Relaxed structures: amorphous Si30Zn29Ga21W20 oxide

A learned potential made each cell by melting and quenching, and DFT then relaxed it at 0 K.

A cell of the glass, with its volume free (Ga8O65Si11W7Zn10), relaxed in r2SCAN+rVV10:
101
Lattice="11.3141 0 0 0 11.3141 0 0 0 11.3141" pbc="T T T"
O 9.248 6.808 0.101
O 6.386 7.571 0.093
O 1.369 0.61 0.248
Si 6.016 3.768 0.15
O 1.025 9.331 0.209
O 3.652 8.417 0.327
O 5.761 10.536 0.276
O 3.959 1.435 0.449
O 6.644 2.297 0.545
O 2.314 3.633 0.717
Ga 7.582 6.352 0.704
O 9.183 2.419 0.778
Ga 10.813 6.331 0.945
Si 10.507 3.287 1
W 2.387 1.913 1.186
O 4.985 4.375 1.223
O 7.839 0.153 1.786
O 10.175 4.705 1.798
Si 0.799 8.917 1.811
O 0.189 2.364 1.965
W 6.226 10.668 2.027
Ga 7.868 1.991 2.126
O 0.372 7.397 2.053
O 7.328 6.306 2.525
O 10.934 9.832 2.459
O 6.757 9.09 2.584
O 2.165 9.273 2.556
O 4.473 10.485 2.736
O 2.648 1.754 2.874
Zn 5.683 4.243 2.932
O 6.053 1.091 3.163
Zn 8.667 4.982 3.156
O 7.477 3.457 3.272
O 4.363 7.872 3.252
Si 3.566 9.251 3.316
O 9.349 1.831 3.468
Si 10.965 1.892 3.478
Ga 6.087 7.371 3.49
O 0.259 0.494 3.959
Si 10.825 10.34 4.003
O 5.326 5.618 4.28
O 9.243 10.533 4.439
O 0.053 3.096 4.474
Si 5.485 1.589 4.619
O 5.078 3.19 4.593
O 3.208 9.652 4.872
Zn 8.246 2.337 5.036
O 8.668 5.624 5.024
O 4.141 0.845 5.066
O 6.869 7.815 5.141
O 0.158 9.399 5.136
O 6.692 1.311 5.703
Si 3.506 10.909 5.813
W 5.024 4.738 5.906
Si 11.015 3.222 6.055
Ga 9.122 9.883 6.092
W 7.949 6.745 6.173
O 9.397 3.282 6.295
O 9.164 8.054 6.413
O 2.08 0.018 6.549
O 3.376 5.171 6.469
O 0.493 4.489 6.628
O 6.117 5.936 6.669
O 0.183 1.849 6.806
Zn 0.753 9.712 6.878
O 4.51 10.467 7
O 5.479 3.419 7.087
Zn 6.215 0.065 7.304
O 2.697 2.467 7.385
Ga 2.091 4.196 7.418
O 7.886 10.442 7.435
Si 1.572 1.327 7.451
O 10.32 10.431 7.457
O 8.264 6.024 7.875
Zn 8.957 4.122 8.051
Zn 3.54 9.591 8.41
O 1.588 9.427 8.633
Ga 5.982 2.753 8.703
O 1.254 0.779 8.932
O 7.799 2.857 8.879
O 5.568 0.956 8.971
O 10.391 5.085 9.011
W 9.141 10.27 8.972
O 5.006 8.623 9.076
O 1.786 4.424 9.225
O 8.825 8.587 9.355
Zn 9.267 6.668 9.462
O 10.746 10.544 9.918
O 8.227 0.086 9.982
Si 0.355 4.762 9.955
O 5.087 3.547 10.106
O 4.097 6.101 10.084
O 3.218 10.708 10.078
W 1.303 10.606 10.179
Ga 4.762 0.345 10.504
Zn 8.153 1.946 10.525
W 4.778 7.666 10.585
Zn 3.328 4.491 10.668
O 11.196 3.477 10.877
O 0.668 6.001 10.917
O 7.273 4.758 11.186

A cell of the glass, with its volume free (Ga8O66Si11W7Zn11), relaxed in r2SCAN+rVV10:
103
Lattice="11.3673 0 0 0 11.3673 0 0 0 11.3673" pbc="T T T"
O 1.236 7.24 0.054
O 0.822 1.031 0.233
Zn 1.718 5.42 0.178
O 9.235 3.704 0.313
O 1.704 9.957 0.301
W 10.993 11.139 0.74
Zn 2.779 0.094 0.856
Si 1.151 8.583 0.924
Zn 6.778 3.834 0.964
O 9.631 0.774 1.148
Ga 1.193 2.734 1.147
Zn 5.959 6.606 1.304
O 10.935 9.076 1.276
O 5.951 8.538 1.452
O 4.88 3.623 1.749
O 2.212 4.295 1.76
Ga 9.531 2.845 2.022
O 7.343 5.524 2.09
O 4.215 10.817 2.13
O 2.399 1.63 2.195
O 7.709 2.495 2.178
O 6.794 11.224 2.192
O 11.26 2.496 2.439
O 4.382 6.161 2.473
O 1.57 8.4 2.513
W 5.606 9.796 2.647
O 0.225 11.006 2.629
W 3.732 4.478 2.789
Si 7.172 1.232 3.042
O 9.39 4.345 3.263
O 9.288 9.416 3.293
Zn 3.937 1.242 3.435
W 11.029 8.91 3.359
Ga 1.005 1.186 3.511
Si 7.928 5.056 3.5
O 10.833 7.186 3.644
Zn 3.018 7.607 3.567
O 5.816 1.6 3.883
O 4.541 8.781 3.852
O 8.401 0.873 4.028
O 2.552 5.569 4.074
O 6.85 4.122 4.242
O 2.494 0.124 4.321
O 4.086 3.395 4.251
O 6.663 9.794 4.294
Zn 10.436 5.373 4.531
Ga 8.398 10.503 4.498
O 8.381 6.222 4.61
O 0.929 2.354 4.918
O 0.009 9.602 4.952
O 2.035 7.618 5.37
W 5.796 3.143 5.523
Si 2.021 5.988 5.544
O 6.158 7.214 5.618
Ga 5.338 8.988 5.69
O 0.47 5.551 5.809
O 4.359 10.679 5.935
Si 2.835 11.202 5.89
Si 7.649 6.752 5.995
O 9.117 10.404 6.209
O 9.743 4.256 6.433
O 5.188 4.518 6.358
O 5.177 1.796 6.479
Si 1.081 1.91 6.479
O 7.407 3.018 6.601
O 8.495 7.968 6.639
O 2.555 1.199 6.71
O 1.85 10.122 6.65
Ga 11.197 10.448 6.668
O 11.261 0.853 6.781
O 2.886 5.517 6.797
Zn 4.852 6.355 6.928
O 6.627 9.834 6.924
O 4.212 8.219 6.977
Ga 2.407 8.415 7.047
O 7.606 5.58 7.108
Zn 5.629 0.095 7.201
Si 8.176 9.471 7.193
Si 8.363 4.145 7.274
Ga 11.35 4.53 7.288
O 1.069 3.148 7.5
O 11 9.402 8.124
O 1.729 7.473 8.452
Zn 2.838 5.964 8.689
O 8.501 9.727 8.746
O 4.927 6.111 8.834
O 8.746 3.932 8.86
O 5.769 0.583 9.021
O 11.117 5.138 9.051
O 5.006 3.497 9.441
Si 9.966 9.342 9.372
Zn 0.208 7.138 9.494
O 10.541 2.128 9.7
Si 4.836 5.065 10.028
O 9.986 7.9 10.039
W 10.206 3.731 10.12
W 5.26 1.828 10.161
O 3.242 5.124 10.426
O 10.374 10.492 10.491
O 3.844 1.241 11.053
O 6.595 2.106 11.247
O 0.484 3.923 11.216
O 5.903 5.29 11.217

A cell of the glass, with its volume free (Ga6O63Si10W8Zn10), relaxed in r2SCAN+rVV10:
97
Lattice="11.2215 0 0 0 11.2215 0 0 0 11.2215" pbc="T T T"
O 10.434 2.608 0.057
Si 7.593 10.037 0.092
O 1.513 4.469 0.395
W 0.872 2.455 0.508
O 7.438 6.53 0.605
W 10.063 7.868 0.597
Zn 1.15 10.019 0.715
O 1.15 0.733 0.753
O 8.749 9.21 0.895
W 6.877 4.765 0.981
O 10.836 6.323 0.993
O 6.378 10.219 1.153
O 2.764 6.717 1.563
O 5.276 4.614 1.921
Zn 1.126 5.738 1.938
O 0.042 8.921 1.902
O 9.261 1.545 2.068
O 4.655 8.545 2.063
O 0.993 2.955 2.338
O 8.007 4.46 2.257
Si 5.701 9.694 2.515
O 9.186 7.411 2.576
Si 3.49 7.636 2.707
O 4.951 10.971 3.214
O 2.519 8.668 3.48
O 10.922 11.114 3.51
O 6.712 8.999 3.585
Ga 10.66 9.197 3.583
W 9.714 1.19 3.675
O 0.383 5.163 3.7
Ga 5.358 5.179 3.665
O 6.784 6.379 3.711
Si 0.684 3.582 3.811
O 4.168 6.644 3.833
W 8.065 7.604 3.929
O 8.094 0.585 4.286
O 10.6 2.683 4.312
O 9.035 9.273 4.486
Si 4.583 0.12 4.748
O 5.508 3.764 4.707
O 1.947 3.349 4.775
O 3.3 1.113 4.888
O 0.179 8.144 4.876
Zn 10.84 6.313 5.193
Ga 1.92 8.515 5.202
O 8.898 6.746 5.274
O 5.772 1.028 5.447
Zn 4.633 7.86 5.356
O 4.432 9.959 5.58
Si 7.341 0.847 5.738
Si 2.767 2.371 5.773
O 10.253 0.223 6.111
O 2.887 7.363 6.135
O 1.577 10.172 6.089
O 8.169 2.162 6.193
Zn 9.052 9.702 6.349
Ga 5.279 3.976 6.473
O 6.231 8.141 6.537
O 1.556 1.746 6.749
O 5.241 5.776 6.726
O 7.455 10.798 6.731
O 3.724 3.09 6.811
W 0.628 0.196 6.902
O 10.319 3.459 6.984
O 0.287 5.94 6.969
Zn 5.697 9.975 7.127
Si 5.734 7.001 7.609
W 8.445 3.329 7.678
O 6.668 3.644 7.681
Si 10.663 4.858 7.791
Zn 2.554 6.59 7.824
O 9.636 8.784 7.901
O 9.041 5.098 8.137
O 4.416 7.541 8.374
O 4.523 10.223 8.649
O 0.434 10.909 8.568
O 6.948 6.851 8.711
O 2.014 8.368 8.762
Zn 0.122 8.904 8.855
O 8.75 2.293 9.013
Ga 8.373 8.038 8.955
O 0.167 4.637 9.22
O 2.666 5.453 9.439
W 3.572 9.025 9.571
O 1.741 2.735 10.049
Si 1.572 4.402 9.96
O 7.133 8.947 10.12
O 9.413 7.255 10.234
Ga 6.214 7.154 10.539
O 8.13 0.154 10.703
O 5.418 5.482 10.716
O 4.522 8.029 10.789
O 0.032 8.859 10.762
O 2.729 9.972 10.818
Zn 8.485 1.936 11.025
O 7.287 3.412 11.098
Zn 3.691 5.981 11.206

A cell of the glass, with its volume free (Ga8O66Si11W7Zn11), relaxed in r2SCAN+rVV10:
103
Lattice="12.0111 0 0 0 12.0111 0 0 0 12.0111" pbc="T T T"
Si 4.108 9.012 0.082
Si 11.2 10.28 0.053
O 3.73 10.607 0.194
Ga 2.052 11.258 0.172
O 4.556 6.032 0.29
O 0.394 2.143 0.575
O 0.693 7.125 0.822
O 8.642 0.634 0.919
O 2.185 4.099 1.078
O 6.91 8 1.428
O 4.425 1.444 1.49
Ga 7.673 2.233 1.512
O 6.834 5.229 1.52
O 11.579 4.623 1.603
W 5.66 6.475 1.62
O 4.174 8.392 1.58
O 11.249 10.396 1.65
O 6.311 10.645 1.811
O 1.48 11.409 1.845
O 10.108 7.046 1.869
W 11.657 6.359 2.034
W 1.089 3.221 2.167
O 8.908 3.277 2.302
Si 6.879 9.28 2.524
Zn 8.224 11.798 2.713
O 6.902 1.247 2.844
O 2.09 1.923 2.766
Si 0.406 10.529 2.844
Zn 5.347 0.205 2.874
O 8.405 9.675 2.904
O 11.359 2.468 3.082
O 1.55 9.336 3.197
Zn 3.714 9.471 3.169
O 4.972 6.205 3.251
Zn 2.379 0.198 3.48
Si 9.97 3.272 3.46
O 1.324 4.231 3.686
O 3.967 11.296 3.696
O 0.377 6.738 3.781
O 5.984 8.912 3.794
O 11.232 9.509 3.953
O 0.505 11.712 4.028
Zn 10.965 0.772 4.091
O 10.242 4.773 4.053
O 9.431 11.726 4.206
Ga 9.483 9.909 4.415
Ga 0.584 8.463 4.498
Zn 5.383 7.41 4.706
O 9.579 2.363 4.819
Ga 0.985 5.355 5.026
O 3.508 8.455 4.976
Si 10.148 5.301 5.616
O 9.421 6.733 5.553
O 2.491 5.839 5.959
O 8.898 9.227 5.983
O 11.653 5.314 6.193
O 1.172 8.204 6.191
Si 9.046 2.674 6.34
W 2.894 7.554 6.406
O 9.258 4.293 6.512
O 4.887 6.973 6.512
O 7.499 2.397 6.637
Si 8.842 7.783 6.665
O 7.345 7.366 7.13
O 10.002 1.92 7.443
O 6.204 4.981 7.549
Si 6.027 6.562 7.656
Ga 6.792 3.38 7.988
O 9.811 7.622 7.966
O 3.063 8.038 8.125
O 10.761 9.793 9.021
Ga 9.714 2.388 9.147
O 5.516 7.041 9.112
O 6.085 2.3 9.297
O 8.241 3.454 9.464
Zn 11.839 11.155 9.54
O 0.604 0.789 9.55
Ga 3.82 7.243 9.696
W 10.28 8.168 9.712
O 11.67 7.106 10.011
O 2.618 5.934 10.131
O 8.509 1.122 10.317
O 11.005 2.857 10.296
O 1.721 3.374 10.312
Si 7.292 2.373 10.366
O 8.659 7.671 10.355
W 0.612 2.151 10.77
O 5.485 0.503 11.045
Zn 1.343 7.086 11.007
O 3.056 8.338 11.037
O 4.297 3.198 11.255
O 5.556 9.053 11.329
O 0.66 10.427 11.31
O 7.927 10.631 11.289
O 2.467 0.939 11.412
Zn 7.426 8.578 11.409
O 10.43 11.589 11.351
Zn 3.19 4.77 11.52
O 10.495 8.968 11.52
Si 8.828 11.944 11.489
W 4.215 1.533 11.771
O 6.993 2.701 11.893
Zn 6.05 10.912 11.899

A cell of the glass, with its volume free (Ga8O65Si11W7Zn10), relaxed in r2SCAN+rVV10:
101
Lattice="11.413 0 0 0 11.413 0 0 0 11.413" pbc="T T T"
O 2.529 7.222 0.011
W 1.997 0.247 0.104
Zn 7.074 8.266 0.284
Si 10.022 0.096 0.354
O 6.73 10.265 0.421
O 9.072 1.397 0.559
Zn 4.277 7.567 0.579
O 3.759 0.102 0.954
O 8.072 3.816 0.974
O 6.093 1.216 1.363
Zn 6.547 5.084 1.417
O 4.702 5.813 1.441
O 0.395 6.837 1.557
O 4.744 9.12 1.635
O 1.398 10.505 1.586
W 5.373 10.812 1.555
O 7.329 6.882 1.696
O 10.183 10.732 1.795
Zn 9.008 2.521 2.148
O 10.857 2.604 2.629
Si 0.138 10.305 2.567
Si 3.901 5.925 2.872
O 2.059 1.855 3.009
Ga 6.33 2.026 2.966
O 6.146 3.898 3.01
O 9.675 6.89 2.979
Si 11.255 7.219 3.015
O 3.148 7.354 2.979
O 2.864 4.694 3.141
Si 8.082 6.996 3.138
O 0.046 8.843 3.237
O 5.922 10.827 3.303
O 8.033 1.844 3.626
Zn 3.571 2.955 3.657
W 0.499 1.888 3.834
O 7.672 8.424 3.788
O 0.326 11.352 3.869
O 3.178 10.531 4.048
O 4.943 1.716 4.128
O 7.62 5.75 4.1
O 4.989 5.921 4.106
Ga 3.514 8.657 4.178
Si 6.243 4.922 4.32
O 0.526 6.449 4.287
Ga 4.667 11.397 4.592
O 9.017 10.521 4.744
Ga 8.615 0.851 5.032
Zn 2.002 4.728 4.961
O 0.841 3.116 5.088
Si 8.282 9.145 5.1
O 4.998 8.635 5.227
Zn 1.65 10.443 5.337
O 10.327 1.629 5.395
O 3.488 3.495 5.534
O 2.16 8.636 5.46
O 6.115 4.12 5.702
O 9.301 8.08 5.766
Ga 1.009 7.312 5.858
O 7.202 9.429 6.309
O 5.138 11.017 6.358
O 1.337 0.496 6.488
Si 4.746 3.672 6.54
Si 5.573 9.393 6.501
O 7.77 0.96 6.609
O 1.869 5.803 6.603
W 11.319 1.444 7.012
O 0.071 8.12 7.132
Si 9.907 7.933 7.269
O 5.099 2.374 7.42
Ga 6.123 0.92 7.47
O 4.274 4.927 7.459
Zn 8.446 10.859 7.793
O 5.124 8.864 7.947
O 10.262 0.427 7.959
O 0.39 2.767 8.045
O 9.493 6.556 7.974
O 9.376 9.184 8.224
W 2.704 5.624 8.304
O 6.482 6.688 8.427
O 6.742 11.143 8.722
O 3.864 6.864 9.034
Si 5.313 7.62 8.989
Ga 8.111 6.424 9.125
O 2.447 4.138 9.187
O 1.342 6.525 9.185
O 8.136 4.723 9.849
O 7.563 2.021 9.891
Ga 9.684 8.914 10.046
Zn 0.898 3.283 10.132
O 2.359 10.763 10.114
O 10.315 3.011 10.285
Zn 7.322 0.148 10.489
O 8.436 7.657 10.488
O 5.515 8.014 10.551
W 8.616 3.211 10.674
O 11.233 8.199 10.654
O 9.202 10.575 10.698
O 2.043 1.987 11.105
O 0.545 5.003 11.089
W 0.872 6.752 11.115
O 0.077 0.391 11.213

A cell of the glass, with its volume free (Ga8O66Si11W7Zn11), relaxed in r2SCAN+rVV10:
103
Lattice="11.3971 0 0 0 11.3971 0 0 0 11.3971" pbc="T T T"
Si 10.783 3.183 0.079
O 7.122 8.361 0.308
O 7.644 0.932 0.503
O 10.421 1.653 0.744
O 8.012 5.89 0.834
O 2.51 7.992 0.919
Zn 1.44 11.238 0.926
O 11.347 7.18 0.998
Si 7.29 4.489 1.225
O 2.024 5.261 1.243
O 3.721 11.145 1.245
O 11.043 3.714 1.677
Si 1.005 8.235 1.674
O 0.642 9.768 1.681
Zn 4.305 2.753 1.791
O 5.823 4.965 1.895
Si 7.056 8.803 1.859
O 6.271 10.253 2.123
Ga 6.997 0.628 2.193
Si 10.947 2.129 2.231
O 8.124 3.596 2.243
Zn 0.248 5.616 2.179
O 0.951 1.384 2.41
O 8.539 8.918 2.439
O 5.326 1.273 2.593
O 6.14 7.66 2.582
Si 5.723 6.182 3
W 4.37 10.89 3.045
O 3.035 3.258 3.109
O 1.321 7.498 3.122
O 3.816 9.181 3.074
O 4.138 6.187 3.403
O 10.109 2.1 3.622
Ga 3.041 7.677 3.718
O 2.953 0.287 3.818
O 7.853 0.856 3.781
Ga 2.082 1.884 3.771
Zn 9.055 4.052 3.818
O 10.535 5.347 3.751
Ga 9.431 9.222 3.958
O 10.213 10.878 3.993
O 6.681 5.746 4.243
Si 9.376 0.774 4.392
Zn 3.625 4.505 4.369
O 5.247 10.811 4.685
O 10.297 7.868 4.758
Si 10.665 6.358 5.028
O 5.194 3.686 5.207
O 7.835 3.629 5.327
O 8.083 9.458 5.275
O 1.292 2.361 5.368
Si 6.525 4.599 5.397
O 2.988 7.621 5.519
Zn 7.19 1.769 5.641
O 0.7 6.206 5.76
O 9.083 1.084 5.943
O 2.96 5.021 6.144
O 9.646 5.609 6.098
Si 2.19 6.444 6.279
Ga 4.866 11.024 6.498
O 3.215 0.728 6.643
O 5.826 1.214 6.824
O 6.21 5.303 6.822
W 1.702 1.576 6.981
W 7.92 9.358 7.045
Zn 4.43 4.298 7.124
O 3.725 9.744 7.317
O 6.323 10.039 7.383
O 0.43 0.449 7.457
O 10.305 2.969 7.597
O 7.99 7.636 7.566
Zn 9.908 0.846 7.74
W 9.76 4.655 7.693
O 2.271 7.013 7.815
O 9.166 10.331 7.817
O 5.186 7.326 7.949
Ga 6.874 6.292 8.248
W 3.678 8.19 8.198
O 2.054 2.725 8.274
O 8.157 4.757 8.422
Ga 5.423 1.724 8.548
O 4.762 3.421 8.71
O 10.833 5.548 8.726
O 7.134 2.119 9.214
O 4.812 0.345 9.522
O 9.443 1.11 9.687
O 3.489 8.437 9.899
O 6.654 6.346 10.041
O 1.341 6.435 10.156
Zn 2.162 2.606 10.282
O 9.129 7.35 10.273
Zn 10.85 6.777 10.424
Zn 5.165 4.079 10.478
W 8.234 2.033 10.583
O 0.591 3.56 10.58
O 1.999 0.709 10.765
O 9.34 3.576 10.831
O 4.072 5.652 10.752
Ga 3.841 0.63 10.996
Si 7.773 7.007 11.022
O 3.957 2.58 11.33
O 6.819 3.538 11.374
W 2.584 6.381 11.389
